Relaxed structures: amorphous Ge59Ga41 oxide

A learned potential made each cell by melting and quenching, and DFT then relaxed it at 0 K.

A cell of the glass, with its volume free (Ga14Ge21O63), relaxed in r2SCAN+rVV10:
98
Lattice="11.0064 0 0 0 11.0064 0 0 0 11.0064" pbc="T T T"
O 9.138 10.662 0.167
O 5.205 2.026 0.432
O 1.554 8.184 0.524
Ge 10.654 9.467 0.505
Ge 7.131 5.36 0.992
O 8.742 6.046 1.002
Ge 5.777 8.315 1.053
Ga 7.457 10.587 1.111
O 0.339 10.973 1.121
O 3.374 0.212 1.16
O 5.918 6.578 1.393
O 7.602 8.686 1.45
O 4.011 8.383 1.608
O 9.687 3.251 1.652
O 2.806 5.697 1.7
Ge 2.538 7.418 1.717
O 5.712 10.076 1.704
Ge 1.77 0.524 1.808
Ge 8.967 7.579 1.895
O 1.528 2.204 2.134
O 10.313 8.733 2.153
O 7.592 0.919 2.384
O 7.254 4.331 2.46
Ga 8.275 2.673 2.72
Ge 0.092 3.04 2.652
Ga 4.111 10.168 2.735
O 3.72 3.49 3.206
O 2.227 10.508 3.209
O 0.86 4.476 3.319
Ge 2.616 4.862 3.262
O 1.862 7.747 3.299
O 8.599 6.997 3.526
O 4.636 0.921 3.718
O 10.125 2.002 3.77
Ga 6.509 0.846 3.948
Ga 7.772 5.445 3.927
Ga 1.097 9.26 4.081
O 4.395 9.014 4.183
O 7.177 2.532 4.292
O 10.669 10.283 4.399
Ge 3.745 2.272 4.451
O 3.206 5.758 4.624
Ga 3.361 7.547 4.797
O 2.065 1.935 4.904
O 9.014 4.277 4.859
O 6.291 5.503 4.944
Ge 10.29 0.787 5.07
O 6.464 10.572 5.246
O 1.945 8.507 5.637
O 8.642 0.916 5.736
Ga 8.118 2.79 5.919
Ga 5.05 9.567 5.927
O 4.193 2.821 6.046
O 8.718 9.081 5.953
O 0.855 4.299 6.14
Ge 10.18 4.77 6.144
O 10.1 6.496 6.204
O 4.767 7.642 6.234
O 10.908 1.7 6.411
Ge 1.38 2.615 6.377
Ge 5.889 6.278 6.437
O 3.634 10.543 6.556
Ga 7.742 10.476 6.641
Ge 8.868 7.609 6.801
O 6.819 2.587 7.15
Ge 2.328 9.536 7.075
O 0.796 10.345 7.147
O 7.359 6.85 7.218
Ge 5.257 3.32 7.341
O 9.291 3.714 7.284
O 5.176 5.074 7.485
O 6.206 9.861 7.681
O 1.997 2.358 7.979
O 9.687 8.178 8.291
O 8.759 10.746 8.261
O 2.833 8.539 8.42
Ga 10.517 10.069 8.353
O 4.882 2.698 8.932
Ga 9.35 3.857 9.189
O 8.966 5.627 9.243
O 10.598 0.97 9.295
Ge 0.937 2.165 9.393
O 0.698 6.556 9.382
Ge 5.773 10.07 9.373
O 4.237 10.9 9.54
Ge 10.027 6.924 9.594
Ga 1.656 8.073 9.678
Ge 8.779 0.725 9.755
O 8.192 2.42 9.801
O 0.045 3.587 9.792
O 0.442 9.542 9.855
O 6.952 0.158 10.239
Ga 6.248 2.836 10.166
O 5.786 8.568 10.286
O 2.203 1.713 10.528
O 6.758 4.515 10.567
Ge 3.886 1.174 10.69
O 9.667 8.01 10.941

A cell of the glass, with its volume free (Ga14Ge21O63), relaxed in r2SCAN+rVV10:
98
Lattice="10.9944 0 0 0 10.9944 0 0 0 10.9944" pbc="T T T"
Ge 0.698 9.391 0.22
O 3.519 1.193 0.347
Ge 1.639 1.633 0.412
O 10.915 2.479 0.498
O 0.932 6.058 0.585
O 7.98 10.524 0.721
Ge 7.377 6.325 1.12
O 8.014 2.453 1.207
Ga 9.45 3.614 1.225
O 5.799 5.605 1.443
O 1.297 8.728 1.737
O 8.537 5.225 1.923
O 5.917 1.28 1.989
Ge 4.057 1.613 2.024
O 7.425 7.843 1.966
O 2.044 1.952 2.111
Ge 1.08 7.009 2.059
Ge 7.987 9.485 2.117
O 4.162 3.368 2.157
O 10.55 3.921 2.74
Ge 5.368 4.504 2.735
Ge 7.233 2.109 2.84
O 3.878 0.079 2.884
O 2.462 6.368 2.876
O 9.597 9.515 2.859
O 10.561 6.917 3.013
Ga 0.977 2.89 3.341
O 6.966 10.201 3.346
O 6.763 3.686 3.395
Ga 9.602 5.394 3.437
O 8.646 1.686 3.734
Ge 5.341 10.684 3.792
O 4.666 5.291 4.123
Ge 10.192 8.586 4.242
Ge 2.937 5.429 4.28
O 0.499 1.469 4.427
O 2.068 3.932 4.372
O 5.69 1.196 4.726
O 0.921 8.266 4.665
O 4.794 9.375 4.807
Ga 9.791 0.83 4.866
O 8.889 4.983 5.053
O 9.055 7.622 5.134
O 10.162 10.082 5.348
O 3.08 1.252 5.602
O 2.777 6.372 5.771
O 10.808 3.413 5.885
Ga 1.454 1.929 6.073
O 7.177 3.411 6.122
Ge 8.945 3.436 6.116
Ge 1.38 7.349 6.094
Ge 4.68 1.316 6.212
Ga 9.196 6.341 6.413
O 9.059 1.624 6.464
O 0.172 6.045 6.528
Ge 5.057 9.338 6.53
O 6.425 8.34 6.901
Ga 0.124 9.94 6.985
O 0.615 0.705 7.189
O 4.804 2.77 7.23
O 1.963 3.481 7.225
O 5.301 5.436 7.154
O 3.536 8.803 7.16
O 5.337 10.977 7.16
Ge 0.331 4.329 7.348
Ge 6.156 3.903 7.423
O 1.007 8.416 7.416
O 9.363 4.601 7.54
O 8.228 6.708 7.991
Ga 9.879 1.119 8.145
O 9.808 10.202 8.225
O 10.731 2.78 8.515
Ge 6.933 7.854 8.524
Ga 3.152 3.013 8.629
O 3.302 1.189 8.683
Ge 4.498 5.849 8.673
O 2.958 6.748 8.835
O 6.998 3.951 8.941
Ga 3.166 8.691 8.922
O 0.656 5.086 9.042
Ga 8.356 5.148 9.234
O 5.478 7.157 9.297
O 4.091 4.358 9.449
O 7.343 9.199 9.472
O 8.835 0.943 9.728
Ge 4.388 0.481 9.84
Ga 1.452 6.543 9.917
Ga 8.92 9.991 9.89
O 5.913 1.252 9.991
Ge 0.142 3.555 10.03
O 1.603 8.436 9.996
O 4.178 9.768 9.971
O 1.884 2.969 10.194
O 9.582 4.352 10.483
O 7.794 6.433 10.459
O 1.052 0.071 10.87
Ga 7.439 1.171 10.933
O 10.058 8.962 10.922

A cell of the glass, with its volume free (Ga14Ge21O63), relaxed in r2SCAN+rVV10:
98
Lattice="10.8756 0 0 0 10.8756 0 0 0 10.8756" pbc="T T T"
O 7.978 6.564 0.05
Ge 2.976 1.732 0.31
Ge 8.966 3.426 0.352
Ga 3.718 9.385 0.432
O 3.47 7.447 0.473
O 1.76 9.214 0.473
O 10.086 4.804 0.597
Ge 1.649 7.414 0.71
O 6.913 0.652 0.879
O 4.023 2.964 0.961
Ga 0.622 10.596 1.129
O 1.642 1.223 1.266
O 8.429 9.077 1.342
O 10.813 7.275 1.374
O 9.414 2.236 1.501
O 7.781 4.204 1.542
O 5.978 7.451 1.508
Ga 7.139 6.019 1.704
Ga 4.299 6.649 1.945
O 5.319 5.099 2.102
Ge 7.552 10.412 2.051
O 2.284 6.366 2.233
O 3.801 9.882 2.224
Ge 4.902 3.401 2.413
Ga 9.539 4.972 2.484
Ga 9.673 8.235 2.579
O 10.81 9.935 2.678
Ga 8.009 2.447 2.763
O 8.646 6.536 2.786
O 6.195 2.415 3.004
O 8.356 0.644 3.246
O 6.512 9.727 3.285
O 0.319 4.788 3.394
Ge 4.888 9.247 3.364
Ge 1.342 6.2 3.701
O 4.33 7.545 3.678
O 3.851 3.398 3.831
O 9.003 3.679 3.832
Ga 9.861 10.779 4.038
O 0.37 7.567 4.125
O 8.962 9.076 4.132
O 10.636 1.75 4.592
O 2.591 0.793 4.817
Ge 10.544 3.621 4.776
O 2.476 6.016 5.095
O 4.545 9.614 5.09
O 6.145 4.337 5.225
O 6.856 7.368 5.199
Ge 4.845 3.193 5.294
O 1.392 3.477 5.293
Ga 3.671 7.683 5.432
Ge 1.054 1.008 5.589
Ge 8.139 8.462 5.575
O 0.089 10.342 5.578
O 5.183 1.503 5.714
Ge 3.96 0.255 5.813
Ga 0.263 8.403 5.832
O 10.158 4.934 5.942
O 2.265 8.794 5.968
Ga 6.359 5.888 6.153
Ge 2.32 4.58 6.263
O 7.753 10.038 6.316
O 9.498 7.806 6.449
O 3.808 3.786 6.608
O 4.645 6.765 6.746
O 1.062 1.798 7.121
O 9.039 2.955 7.265
Ge 9.099 4.763 7.342
O 3.322 10.795 7.401
O 7.57 5.515 7.461
O 5.691 9.124 7.586
O 0.903 7.933 7.654
O 1.821 5.239 7.773
Ge 2.26 9.346 7.769
Ge 7.108 10.144 7.948
Ge 4.884 7.758 8.289
O 9.036 0.151 8.406
Ge 0.759 6.417 8.509
O 6.441 0.715 8.69
Ge 9.137 1.915 8.686
O 10.053 5.569 8.676
O 1.145 10.392 8.739
Ge 1.237 1.308 8.779
O 3.273 8.317 8.776
O 10.706 2.149 9.444
O 5.727 6.785 9.388
O 7.762 9.148 9.379
O 2.5 2.221 9.556
O 10.206 8.131 9.712
Ge 9.455 9.686 9.741
O 8.153 2.926 9.778
O 1.163 6.355 10.217
Ga 5.826 0.24 10.346
O 5.446 9.301 10.544
Ga 6.677 7.878 10.581
O 3.981 0.36 10.714
Ga 9.8 6.565 10.668
O 10.094 10.811 10.85

A cell of the glass, with its volume free (Ga14Ge21O63), relaxed in r2SCAN+rVV10:
98
Lattice="10.9929 0 0 0 10.9929 0 0 0 10.9929" pbc="T T T"
Ge 10.289 3.707 0.008
O 10.432 7.843 0.439
Ga 3.582 10.71 0.412
O 2.027 0.869 0.51
Ge 5.183 2.575 0.598
Ge 6.91 9.616 0.728
O 1.95 6.436 0.916
O 3.58 3.044 1.006
O 0.956 3.811 1.065
O 10.243 10.72 1.147
O 9.133 3.26 1.238
O 7.957 8.417 1.374
Ge 0.647 0.582 1.626
Ge 0.556 7.321 1.706
O 3.768 9.845 2.025
O 6.306 10.595 1.998
O 6.028 2.4 2.112
O 1.152 8.83 2.283
Ga 1.744 4.745 2.471
O 10.99 1.946 2.577
O 0.305 5.937 2.786
Ge 9.353 2.732 2.935
Ge 6.62 1.003 2.977
O 1.65 0.276 3.107
O 3.332 5.382 3.117
Ge 8.032 8.233 3.122
Ge 2.468 9.633 3.14
O 8.296 1.369 3.251
O 6.683 7.157 3.419
O 9.549 7.504 3.454
O 9.02 4.196 3.776
O 8.01 9.763 3.985
O 1.337 3.692 4.119
Ga 9.774 5.806 4.09
O 5.534 0.705 4.329
Ga 1.012 1.788 4.263
O 3.924 3.074 4.674
Ge 3.822 4.85 4.688
O 2.578 9.064 4.758
O 10.295 2.057 4.918
O 10.763 10.09 4.961
Ge 6.48 6.705 5.097
O 5.341 5.422 5.304
Ge 9.081 10.084 5.349
Ge 5.031 1.989 5.43
O 10.795 5.747 5.617
O 8.039 6.052 5.604
O 1.832 0.924 5.662
Ge 1.091 4.597 5.701
O 5.994 8.255 5.772
Ga 1.226 9.556 5.903
O 2.67 5.286 5.967
O 8.536 0.53 6.117
O 6.46 2.559 6.181
O 8.738 8.719 6.455
Ge 10.174 2.449 6.605
O 4.345 1.191 6.885
O 0.682 3.394 6.911
O 8.761 3.332 7.026
Ga 7.16 1.126 7.074
Ga 8.405 5.107 7.143
Ge 2.691 0.827 7.154
O 0.475 8.434 7.331
O 2.219 10.132 7.427
Ge 5.906 8.688 7.455
Ge 9.783 7.978 7.603
O 10.421 1.104 7.745
O 6.383 10.392 7.808
O 4.299 8.471 8.02
O 9.549 6.287 8.077
O 6.954 7.577 8.341
O 6.943 4.875 8.361
O 2.165 1.481 8.718
O 7.136 1.599 8.861
Ga 1.618 9.045 8.874
Ge 0.483 1.043 9.105
O 2.088 7.228 9.292
O 9.459 8.456 9.29
Ga 7.439 3.342 9.438
Ge 6.542 6.258 9.477
Ga 6.348 0.062 9.591
O 9.188 3.706 9.634
O 0.329 10.337 9.613
O 2.357 4.332 9.707
Ga 4.105 8.035 9.783
Ga 9.476 6.688 10.1
O 4.964 6.483 10.174
O 2.939 9.437 10.222
Ge 1.674 5.809 10.252
O 0.272 2.239 10.373
O 10.86 5.435 10.415
O 5.599 9.395 10.548
O 6.063 3.638 10.582
O 7.979 10.466 10.574
O 4.952 0.922 10.736
O 7.827 6.217 10.652
Ga 9.839 9.644 10.714
Ga 2.145 2.888 10.89
